Relaxed structures: Fm-3m Ag(110) on P6/mmm La10Si8O3(10-10)

9 cells of Ag(110) on 2 of La10Si8O3(10-10), with [3-3-2] along [0001]; the film is strained by +0.1% and −3.9% in the plane and +2.5% along its normal. The learned potential PET-MAD placed the film on the substrate, for up to three pairs of terminations. DFT then relaxed up to 6 Å on each side of the interface, with the rest of the substrate held and the rest of the film rigid, and the same atoms of each slab alone.

The interface (Ag72La40O12Si32), relaxed in r2SCAN+rVV10:
156
Lattice="-9.3251 0 0 -4.6626 -10.943 0 0 0 43.2" pbc="T T F"
La -6.994 -5.47 6.879
La -2.331 -5.47 6.879
Si -11.659 -8.663 6.998
Si -6.997 -8.663 6.998
Si -6.995 -2.291 6.992
Si -2.332 -2.291 6.992
La -4.663 0 7.105
La -0.001 0 7.105
O -9.331 -5.475 7.456
O -4.669 -5.475 7.456
La -9.323 -7.464 8.927
La -4.661 -7.464 8.927
La -9.326 -3.477 8.933
La -4.663 -3.477 8.933
Si -6.995 -1.194 9.047
Si -2.333 -1.194 9.047
Si -11.656 -9.761 9.054
Si -6.993 -9.761 9.054
Si -6.999 -5.472 10.13
Si -2.336 -5.472 10.13
La -4.664 -0.001 10.983
La -0.001 -0.001 10.983
La -11.656 -8.207 11.74
O -9.325 -8.207 11.74
La -6.994 -8.207 11.74
O -4.663 -8.207 11.74
O -9.325 -2.736 11.74
La -6.994 -2.736 11.74
O -4.663 -2.736 11.74
La -2.331 -2.736 11.74
La -9.325 -5.471 12.496
La -4.663 -5.471 12.496
Si -6.994 0 13.319
Si -2.331 0 13.319
Si -11.656 -6.662 14.416
Si -6.994 -6.662 14.416
Si -6.994 -4.281 14.416
Si -2.331 -4.281 14.416
La -9.325 -8.92 14.487
La -4.663 -8.92 14.487
La -9.325 -2.023 14.487
La -4.663 -2.023 14.487
Si -11.656 -7.852 16.478
Si -6.994 -7.852 16.478
La -9.325 -5.471 16.478
La -4.663 -5.471 16.478
Si -6.994 -3.091 16.478
Si -2.331 -3.091 16.478
La -6.994 0 16.478
O -4.663 0 16.478
La -2.331 0 16.478
O 0 0 16.478
La -9.325 -8.92 18.469
La -4.663 -8.92 18.469
Si -11.656 -6.662 18.54
Si -6.994 -6.662 18.54
Si -6.994 -4.281 18.54
Si -2.331 -4.281 18.54
La -9.325 -2.023 18.469
La -4.663 -2.023 18.469
Si -11.655 -10.929 19.628
Si -2.334 -0.001 19.632
La -9.332 -5.431 20.415
La -4.653 -5.438 20.462
O -9.321 -8.44 20.893
O -4.666 -8.285 21.01
O -9.324 -2.996 21.17
La -6.988 -2.684 21.173
La -2.335 -2.689 21.228
La -11.613 -8.094 21.313
La -7.037 -8.066 21.322
O -4.661 -2.928 21.265
La -4.673 -10.752 21.855
La -9.303 -10.797 22.103
Si -2.332 -5.431 22.787
Si -6.979 -5.436 22.985
La -9.286 -3.553 23.773
Si -7.12 -1.128 23.777
Si -6.906 -9.618 23.903
Si -2.229 -1.158 23.938
Si -11.658 -9.639 23.952
La -4.735 -3.195 23.951
La -4.649 -7.223 24.115
La -9.373 -7.431 24.643
Ag -9.249 -0.016 24.922
Ag -6.833 -5.373 25.659
Ag -8.15 -10.701 25.868
Ag -6.073 -0.615 26.048
Ag -1.873 -3.061 26.055
Ag -12.205 -8.493 26.17
Ag -8.387 -2.149 26.311
Ag -5.895 -9.154 26.358
Ag -4.146 -4.623 26.401
Ag -11.322 -6.033 27.088
Ag -7.744 -7.553 27.347
Ag -8.988 -4.628 27.345
Ag -9.972 -9.249 27.565
Ag -4.931 -6.896 27.585
Ag -6.337 -3.295 27.569
Ag -3.931 -1.956 27.559
Ag -1.306 -0.819 27.584
Ag -12.813 -10.589 27.729
Ag -1.775 -3.346 28.92
Ag -7.986 -10.464 28.986
Ag -12.151 -8.071 29.028
Ag -5.963 -0.759 29.018
Ag -5.478 -9.251 29.105
Ag -9.62 -6.823 29.118
Ag -6.957 -5.582 29.1
Ag -4.327 -4.451 29.138
Ag -8.525 -2.107 29.087
Ag -10.082 -9.303 30.523
Ag -7.516 -8.053 30.513
Ag -4.895 -6.861 30.53
Ag -9.061 -4.433 30.536
Ag -6.428 -3.188 30.541
Ag -3.839 -1.976 30.487
Ag -1.274 -0.806 30.492
Ag -12.681 -10.506 30.554
Ag -11.64 -5.648 30.551
Ag -8.009 -10.505 32.004
Ag -5.418 -9.289 32.004
Ag -12.153 -8.073 32.004
Ag -9.563 -6.857 32.004
Ag -6.973 -5.641 32.004
Ag -4.382 -4.425 32.004
Ag -1.792 -3.21 32.004
Ag -8.527 -1.994 32.004
Ag -5.936 -0.778 32.004
Ag -12.668 -10.501 33.472
Ag -10.078 -9.285 33.472
Ag -7.488 -8.069 33.472
Ag -4.898 -6.853 33.472
Ag -11.632 -5.637 33.472
Ag -9.042 -4.421 33.472
Ag -6.452 -3.206 33.472
Ag -3.861 -1.99 33.472
Ag -1.271 -0.774 33.472
Ag -8.01 -10.503 34.99
Ag -5.42 -9.287 34.99
Ag -12.155 -8.071 34.99
Ag -9.564 -6.855 34.99
Ag -6.974 -5.639 34.99
Ag -4.384 -4.423 34.99
Ag -1.793 -3.208 34.99
Ag -8.528 -1.992 34.99
Ag -5.938 -0.776 34.99
Ag -12.674 -10.503 36.379
Ag -10.084 -9.287 36.379
Ag -7.494 -8.071 36.379
Ag -4.903 -6.855 36.379
Ag -11.638 -5.639 36.379
Ag -9.048 -4.423 36.379
Ag -6.458 -3.208 36.379
Ag -3.867 -1.992 36.379
Ag -1.277 -0.776 36.379

The strained slab of Fm-3m Ag(110) alone (Ag72), relaxed in r2SCAN+rVV10:
72
Lattice="-9.3251 0 0 -4.6626 -10.943 0 0 0 24" pbc="T T F"
Ag -7.976 -10.53 6.883
Ag -5.385 -9.314 6.883
Ag -12.12 -8.098 6.883
Ag -9.53 -6.882 6.883
Ag -6.94 -5.667 6.883
Ag -4.349 -4.451 6.883
Ag -1.759 -3.235 6.883
Ag -8.494 -2.019 6.883
Ag -5.904 -0.803 6.883
Ag -12.637 -10.531 8.273
Ag -10.047 -9.315 8.273
Ag -7.456 -8.099 8.273
Ag -4.866 -6.883 8.273
Ag -11.601 -5.668 8.273
Ag -9.011 -4.452 8.273
Ag -6.42 -3.236 8.273
Ag -3.83 -2.02 8.273
Ag -1.24 -0.804 8.273
Ag -7.973 -10.532 9.789
Ag -5.383 -9.316 9.789
Ag -12.118 -8.1 9.789
Ag -9.527 -6.884 9.789
Ag -6.937 -5.668 9.789
Ag -4.347 -4.452 9.789
Ag -1.756 -3.237 9.789
Ag -8.491 -2.021 9.789
Ag -5.901 -0.805 9.789
Ag -12.636 -10.533 11.258
Ag -10.046 -9.317 11.258
Ag -7.456 -8.101 11.258
Ag -4.866 -6.886 11.258
Ag -11.6 -5.67 11.258
Ag -9.01 -4.454 11.258
Ag -6.42 -3.238 11.258
Ag -3.829 -2.022 11.258
Ag -1.239 -0.806 11.258
Ag -7.975 -10.534 12.742
Ag -5.384 -9.318 12.742
Ag -12.119 -8.102 12.742
Ag -9.529 -6.887 12.742
Ag -6.939 -5.671 12.742
Ag -4.348 -4.455 12.742
Ag -1.758 -3.239 12.742
Ag -8.493 -2.023 12.742
Ag -5.902 -0.807 12.742
Ag -12.634 -10.53 14.211
Ag -10.044 -9.314 14.211
Ag -7.454 -8.098 14.211
Ag -4.863 -6.883 14.211
Ag -11.598 -5.667 14.211
Ag -9.008 -4.451 14.211
Ag -6.418 -3.235 14.211
Ag -3.827 -2.019 14.211
Ag -1.237 -0.803 14.211
Ag -7.976 -10.532 15.729
Ag -5.386 -9.316 15.729
Ag -12.121 -8.101 15.729
Ag -9.53 -6.885 15.729
Ag -6.94 -5.669 15.729
Ag -4.35 -4.453 15.729
Ag -1.759 -3.237 15.729
Ag -8.494 -2.021 15.729
Ag -5.904 -0.805 15.729
Ag -12.64 -10.532 17.117
Ag -10.05 -9.316 17.117
Ag -7.46 -8.1 17.117
Ag -4.869 -6.884 17.117
Ag -11.604 -5.668 17.117
Ag -9.014 -4.453 17.117
Ag -6.423 -3.237 17.117
Ag -3.833 -2.021 17.117
Ag -1.243 -0.805 17.117

The interface (Ag72La40O12Si32), relaxed in r2SCAN+rVV10:
156
Lattice="-9.3251 0 0 -4.6626 -10.943 0 0 0 44.8" pbc="T T F"
La -6.989 -2.341 7.186
La -2.327 -2.341 7.186
O -9.319 -2.932 7.358
O -4.657 -2.932 7.358
La -9.319 -5.186 7.966
La -4.657 -5.186 7.966
Si -11.665 -10.936 8.881
Si -7.002 -10.936 8.881
Si -11.654 -6.637 9.59
Si -6.992 -6.637 9.59
Si -6.988 -4.229 9.722
Si -2.326 -4.229 9.722
La -9.326 -8.962 9.758
La -4.663 -8.962 9.758
La -9.323 -1.966 9.91
La -4.661 -1.966 9.91
Si -11.656 -7.787 11.724
Si -6.994 -7.787 11.724
La -9.324 -5.464 11.782
La -4.662 -5.464 11.782
Si -6.993 -3.073 11.829
Si -2.33 -3.073 11.829
La -11.659 -10.903 11.9
O -9.326 -10.887 11.914
La -6.997 -10.903 11.9
O -4.663 -10.887 11.914
La -9.325 -8.92 13.787
La -4.663 -8.92 13.787
La -9.325 -2.023 13.787
La -4.663 -2.023 13.787
Si -11.656 -6.662 13.858
Si -6.994 -6.662 13.858
Si -6.994 -4.281 13.858
Si -2.331 -4.281 13.858
Si -6.994 0 14.956
Si -2.331 0 14.956
La -9.325 -5.471 15.778
La -4.663 -5.471 15.778
La -11.656 -8.207 16.535
O -9.325 -8.207 16.535
La -6.994 -8.207 16.535
O -4.663 -8.207 16.535
O -9.325 -2.736 16.535
La -6.994 -2.736 16.535
O -4.663 -2.736 16.535
La -2.331 -2.736 16.535
La -4.663 0 17.292
La 0 0 17.292
Si -6.994 -5.471 18.114
Si -2.331 -5.471 18.114
Si -11.656 -9.752 19.211
Si -6.994 -9.752 19.211
Si -6.994 -1.19 19.211
Si -2.331 -1.19 19.211
La -9.325 -7.495 19.283
La -4.663 -7.495 19.283
La -9.325 -3.448 19.283
La -4.663 -3.448 19.283
O -9.306 -5.605 20.888
O -4.686 -5.417 20.965
Si -11.679 -8.564 21.24
La -2.324 -5.45 21.223
La -9.33 -10.925 21.283
La -4.666 -10.929 21.31
Si -6.967 -8.555 21.251
La -7.006 -5.447 21.329
Si -7.031 -2.36 21.317
Si -2.293 -2.359 21.307
La -9.32 -7.482 23.171
Si -11.687 -9.732 23.295
Si -6.971 -9.715 23.31
La -4.625 -3.366 23.307
La -4.653 -7.477 23.35
Si -7.017 -1.179 23.391
Si -2.323 -1.118 23.351
La -9.388 -3.343 23.644
Si -2.373 -5.458 24.148
Si -6.961 -5.297 24.463
La -9.404 -10.764 25.023
La -4.579 -10.671 25.262
O -9.31 -8.31 25.37
O -4.643 -8.364 25.533
Ag -6.827 -2.649 25.691
Ag -2.505 -1.848 25.773
La -7.081 -7.962 26.133
La -11.401 -7.721 26.192
Ag -4.941 -5.029 26.176
Ag -2.071 -4.457 26.403
Ag -8.437 -4.939 26.643
Ag -9.434 -2.225 27.131
Ag -6.839 -0.462 27.464
Ag -4.586 -2.451 27.63
Ag -9.01 -10.09 27.887
Ag -4.562 -7.76 27.919
Ag -2.223 -0.703 28.326
Ag -6.362 -5.845 28.504
Ag -7.32 -3.004 28.646
Ag -4.463 -10.366 28.741
Ag -3.551 -5.248 28.701
Ag -8.781 -7.395 28.78
Ag -10.176 -4.302 28.827
Ag -11.313 -8.978 28.991
Ag -6.611 -8.889 29.901
Ag -2.935 -2.807 30.121
Ag -9.601 -1.779 30.145
Ag -10.834 -6.513 30.346
Ag -6.995 -0.547 30.3
Ag -8.14 -5.186 30.406
Ag -5.463 -3.955 30.355
Ag -9.116 -10.137 30.492
Ag -4.031 -7.721 30.472
Ag -2.334 -0.444 31.649
Ag -4.516 -10.188 31.69
Ag -8.617 -7.694 31.745
Ag -6.079 -6.486 31.743
Ag -11.241 -8.955 31.833
Ag -3.48 -5.231 31.776
Ag -10.237 -4.034 31.767
Ag -7.592 -2.826 31.791
Ag -4.933 -1.629 31.78
Ag -9.15 -10.138 33.252
Ag -6.56 -8.922 33.252
Ag -3.97 -7.706 33.252
Ag -10.705 -6.491 33.252
Ag -8.114 -5.275 33.252
Ag -5.524 -4.059 33.252
Ag -2.934 -2.843 33.252
Ag -9.668 -1.627 33.252
Ag -7.078 -0.411 33.252
Ag -4.485 -10.134 34.72
Ag -11.22 -8.918 34.72
Ag -8.629 -7.702 34.72
Ag -6.039 -6.487 34.72
Ag -3.449 -5.271 34.72
Ag -10.184 -4.055 34.72
Ag -7.593 -2.839 34.72
Ag -5.003 -1.623 34.72
Ag -2.413 -0.407 34.72
Ag -9.152 -10.136 36.238
Ag -6.561 -8.92 36.238
Ag -3.971 -7.705 36.238
Ag -10.706 -6.489 36.238
Ag -8.116 -5.273 36.238
Ag -5.525 -4.057 36.238
Ag -2.935 -2.841 36.238
Ag -9.67 -1.625 36.238
Ag -7.08 -0.409 36.238
Ag -4.491 -10.136 37.626
Ag -11.226 -8.92 37.626
Ag -8.635 -7.704 37.626
Ag -6.045 -6.489 37.626
Ag -3.455 -5.273 37.626
Ag -10.189 -4.057 37.626
Ag -7.599 -2.841 37.626
Ag -5.009 -1.625 37.626
Ag -2.418 -0.409 37.626

The interface (Ag72La40O12Si32), relaxed in r2SCAN+rVV10:
156
Lattice="-9.3251 0 0 -4.6626 -10.943 0 0 0 43.2" pbc="T T F"
Si -11.664 -9.769 6.934
Si -7.001 -9.769 6.934
Si -6.998 -1.203 6.915
Si -2.336 -1.203 6.915
La -9.328 -7.54 6.985
La -4.665 -7.54 6.985
La -9.319 -3.412 6.971
La -4.656 -3.412 6.971
Si -7.005 -5.483 7.825
Si -2.343 -5.483 7.825
La -4.666 -0.01 8.607
La -0.004 -0.01 8.607
O -9.329 -7.974 9.326
O -4.667 -7.974 9.326
O -9.325 -2.968 9.312
O -4.663 -2.968 9.312
La -11.663 -8.268 9.607
La -7.001 -8.268 9.607
La -6.996 -2.682 9.603
La -2.333 -2.682 9.603
La -9.327 -5.472 10.285
La -4.664 -5.472 10.285
Si -7.002 -0.004 11.159
Si -2.339 -0.004 11.159
La -9.325 -8.92 12.322
La -4.663 -8.92 12.322
Si -11.656 -6.662 12.251
Si -6.994 -6.662 12.251
Si -6.994 -4.281 12.251
Si -2.331 -4.281 12.251
La -9.325 -2.023 12.322
La -4.663 -2.023 12.322
Si -11.656 -7.852 14.313
Si -6.994 -7.852 14.313
La -9.325 -5.471 14.313
La -4.663 -5.471 14.313
Si -6.994 -3.091 14.313
Si -2.331 -3.091 14.313
La -6.994 0 14.313
O -4.663 0 14.313
La -2.331 0 14.313
O 0 0 14.313
La -9.325 -8.92 16.304
La -4.663 -8.92 16.304
La -9.325 -2.023 16.304
La -4.663 -2.023 16.304
Si -11.656 -6.662 16.375
Si -6.994 -6.662 16.375
Si -6.994 -4.281 16.375
Si -2.331 -4.281 16.375
Si -6.994 0 17.472
Si -2.331 0 17.472
La -9.325 -5.471 18.294
La -4.663 -5.471 18.294
La -11.656 -8.207 19.051
O -9.325 -8.207 19.051
La -6.994 -8.207 19.051
O -4.663 -8.207 19.051
O -9.325 -2.736 19.051
La -6.994 -2.736 19.051
O -4.663 -2.736 19.051
La -2.331 -2.736 19.051
La -9.317 0 19.867
La -4.676 -0.018 19.859
Si -2.343 -5.473 20.542
Si -6.975 -5.465 20.583
Si -6.999 -9.783 21.693
Si -2.307 -1.19 21.711
Si -11.676 -9.75 21.844
La -9.38 -7.392 21.764
La -9.334 -3.529 21.805
Si -7.029 -1.198 21.819
La -4.62 -7.4 21.867
La -4.622 -3.561 21.897
O -9.366 -5.474 23.112
O -4.596 -5.479 23.204
Si -7.069 -8.54 23.666
Si -2.231 -2.411 23.706
La -4.619 -0.13 23.664
La -4.789 -10.817 23.839
La -7 -5.528 23.94
Si -11.659 -8.623 23.994
Si -7.087 -2.296 23.984
La -11.599 -5.46 24.212
Ag -9.364 -7.964 24.952
Ag -9.393 -2.813 25.127
Ag -4.289 -7.807 25.625
Ag -5.654 -3.584 25.878
Ag -7.146 -0.515 25.935
Ag -3.107 -2.528 25.984
Ag -6.807 -8.937 26.086
Ag -8.799 -5.409 26.312
Ag -9.295 -10.236 26.473
Ag -11.453 -8.729 27.192
Ag -6.257 -6.332 27.227
Ag -3.702 -5.192 27.233
Ag -4.599 -10.156 27.358
Ag -10.534 -3.83 27.516
Ag -7.85 -2.825 27.474
Ag -2.436 -0.404 27.554
Ag -8.825 -7.707 27.68
Ag -5.17 -1.597 27.693
Ag -4.177 -7.598 28.734
Ag -10.951 -6.359 28.824
Ag -5.717 -4.052 28.914
Ag -7.247 -0.276 28.919
Ag -6.677 -8.868 28.955
Ag -8.3 -5.194 29.031
Ag -3.141 -2.792 29.049
Ag -9.785 -1.542 29.02
Ag -9.331 -10.062 29.148
Ag -4.637 -10.026 30.43
Ag -11.443 -8.757 30.352
Ag -6.2 -6.45 30.395
Ag -3.644 -5.235 30.415
Ag -10.368 -3.996 30.448
Ag -7.748 -2.761 30.434
Ag -8.819 -7.602 30.473
Ag -5.203 -1.565 30.504
Ag -2.566 -0.343 30.465
Ag -9.326 -10.058 31.919
Ag -6.736 -8.842 31.919
Ag -4.146 -7.627 31.919
Ag -10.881 -6.411 31.919
Ag -8.29 -5.195 31.919
Ag -5.7 -3.979 31.919
Ag -3.11 -2.763 31.919
Ag -9.844 -1.547 31.919
Ag -7.254 -0.331 31.919
Ag -4.661 -10.054 33.387
Ag -11.396 -8.838 33.387
Ag -8.805 -7.623 33.387
Ag -6.215 -6.407 33.387
Ag -3.625 -5.191 33.387
Ag -10.36 -3.975 33.387
Ag -7.769 -2.759 33.387
Ag -5.179 -1.543 33.387
Ag -2.589 -0.327 33.387
Ag -9.328 -10.056 34.905
Ag -6.737 -8.841 34.905
Ag -4.147 -7.625 34.905
Ag -10.882 -6.409 34.905
Ag -8.292 -5.193 34.905
Ag -5.701 -3.977 34.905
Ag -3.111 -2.761 34.905
Ag -9.846 -1.545 34.905
Ag -7.255 -0.329 34.905
Ag -4.667 -10.056 36.294
Ag -11.402 -8.84 36.294
Ag -8.811 -7.624 36.294
Ag -6.221 -6.409 36.294
Ag -3.631 -5.193 36.294
Ag -10.365 -3.977 36.294
Ag -7.775 -2.761 36.294
Ag -5.185 -1.545 36.294
Ag -2.594 -0.329 36.294
